Relaxed structures: PbZr0.25Ge0.75O3/AgSbO3 on SrTiO3(001)

Each layer is strained to the substrate's lattice, and an alloy is one ordered cell. In a superlattice, the layers' middles were held while the interfaces relaxed.

Bulk PbZr0.25Ge0.75O3, strained in its (001) plane, started from a⁻a⁻c⁺ tilts (PbZr0.25Ge0.75O3), relaxed in r2SCAN:
{"group": "P-1", "cell": {"a": 5.524, "b": 5.524, "c": 7.875, "alpha": 90.01, "beta": 90.05, "gamma": 90.0}, "sites": [["Ge", "1b", 0, 0, 0.5], ["Ge", "1e", 0.5, 0.5, 0], ["Ge", "1h", 0.5, 0.5, 0.5], ["O", "2i", 0.0047, 0.9997, 0.266], ["O", "2i", 0.2454, 0.7459, 0.5033], ["O", "2i", 0.2541, 0.2453, 0.5029], ["O", "2i", 0.2617, 0.2654, 0.9976], ["O", "2i", 0.2654, 0.7383, 0.9973], ["O", "2i", 0.4908, 0.5002, 0.2608], ["Pb", "2i", 0.0048, 0.5002, 0.262], ["Pb", "2i", 0.4983, 0.9996, 0.738], ["Zr", "1a", 0, 0, 0]]}

Bulk PbZr0.25Ge0.75O3, strained in its (001) plane, started from a⁻a⁻c⁻ tilts (PbZr0.25Ge0.75O3), relaxed in r2SCAN:
{"group": "P-1", "cell": {"a": 5.524, "b": 5.524, "c": 7.876, "alpha": 90.03, "beta": 90.05, "gamma": 90.0}, "sites": [["Ge", "1b", 0, 0, 0.5], ["Ge", "1e", 0.5, 0.5, 0], ["Ge", "1h", 0.5, 0.5, 0.5], ["O", "2i", 0.0035, 0.0047, 0.266], ["O", "2i", 0.2449, 0.2546, 0.5055], ["O", "2i", 0.2546, 0.7551, 0.4992], ["O", "2i", 0.2611, 0.734, 0.0005], ["O", "2i", 0.266, 0.2611, 0.9955], ["O", "2i", 0.4925, 0.4908, 0.2608], ["Pb", "2i", 0.0045, 0.5016, 0.2619], ["Pb", "2i", 0.4983, 0.9952, 0.738], ["Zr", "1a", 0, 0, 0]]}

A superlattice of the two layers (11 Ag, 10 Ge, 72 O, 13 Pb, 11 Sb and 3 Zr atoms), relaxed in r2SCAN:
120
Lattice="5.524 0 0 0 5.524 0 -0.0201 0.0938 47.061" pbc="T T T"
O 3.972 1.248 0.139
Ge 2.728 2.759 0.052
O 4.246 3.951 0.139
Sb 0.001 5.51 0.055
Ag 2.79 0.031 1.876
O 2.374 2.741 1.896
Ag 5.52 2.774 1.873
O 0.415 5.488 1.967
O 4.379 1.622 3.574
O 3.913 4.39 3.578
Sb 5.52 0.013 3.911
Sb 2.761 2.776 3.859
O 1.607 1.169 4.177
O 1.152 3.928 4.181
Ag 2.756 0.019 5.84
O 3.183 2.785 5.838
Ag 5.517 2.779 5.842
O 5.092 0.023 5.855
O 1.168 1.626 7.501
O 1.594 4.388 7.501
Sb 0 0.032 7.806
Sb 2.762 2.794 7.806
O 3.93 1.201 8.111
O 4.356 3.963 8.111
O 0.431 0.041 9.757
Ag 2.76 0.041 9.757
Ag 0.002 2.803 9.757
O 2.331 2.803 9.757
O 4.356 1.642 11.404
O 3.93 4.404 11.404
Sb 0 0.049 11.709
Sb 2.762 2.811 11.709
O 1.594 1.218 12.013
O 1.168 3.98 12.013
Ag 2.764 0.057 13.66
O 5.093 0.057 13.66
Ag -0.002 2.819 13.66
O 3.193 2.819 13.66
O 1.164 1.666 15.333
O 1.594 4.42 15.279
Sb 0.001 0.062 15.592
Sb 2.766 2.832 15.607
O 3.93 1.233 15.919
O 4.365 3.99 15.886
Ag 2.774 0.069 17.541
Ag 0.022 2.843 17.545
O 0.419 5.522 17.53
O 2.362 2.924 17.556
O 4.38 1.693 19.165
O 3.894 4.496 19.328
Sb 0.016 0.089 19.456
Sb 2.776 2.847 19.511
O 1.642 1.22 19.652
O 1.169 4.011 19.849
O 5.316 0.223 21.392
O 3.092 2.749 21.453
Pb 2.771 0.1 21.622
Ag 0.001 2.845 21.635
O 1.479 1.524 23.417
O 1.454 4.135 23.378
Zr 0.005 0.081 23.464
Ge 2.775 2.843 23.537
O 4.055 1.516 23.649
O 4.051 4.172 23.591
Pb 2.798 0.092 25.542
Pb 0.013 2.842 25.528
O 2.624 2.869 25.523
O 0.067 0.073 25.564
O 4.12 1.464 27.331
O 4.138 4.222 27.35
Ge 0.007 0.084 27.394
Ge 2.743 2.855 27.406
O 1.36 1.481 27.457
O 1.376 4.236 27.479
O 5.456 0.098 29.228
Pb 2.752 0.098 29.268
O 2.833 2.841 29.281
Pb 5.484 2.851 29.264
Zr -0.008 0.091 31.31
O 1.459 1.536 31.289
O 4.071 1.557 31.329
Ge 2.754 2.853 31.31
O 1.438 4.149 31.291
O 4.05 4.17 31.331
O 0.017 0.093 33.405
Pb 2.762 0.089 33.374
Pb 0.017 2.853 33.373
O 2.702 2.852 33.364
Ge -0.011 0.092 35.248
O 4.109 1.447 35.225
Ge 2.751 2.854 35.248
O 4.158 4.212 35.222
O 1.345 1.495 35.274
O 1.393 4.261 35.271
Pb 2.74 0.094 37.122
O 5.486 0.09 37.091
O 2.801 2.855 37.132
Pb 5.485 2.855 37.122
Zr -0.015 0.094 39.209
O 1.443 1.548 39.159
O 4.056 1.555 39.225
Ge 2.745 2.85 39.153
O 1.438 4.155 39.16
O 4.042 4.165 39.23
O 0.052 0.094 41.311
Pb 0.036 2.835 41.296
O 2.623 2.902 41.315
Pb 2.758 5.538 41.293
O 4.135 1.475 43.081
O 4.119 4.258 43.085
Ge 5.494 0.092 43.174
Ge 2.759 2.844 43.18
O 1.344 1.471 43.254
O 1.342 4.251 43.26
Pb 2.718 0.127 45.067
O 2.897 2.835 45.09
Pb 5.501 2.872 45.066
O 5.345 5.612 45.095
O 1.293 1.567 46.816
O 1.47 4.28 46.815
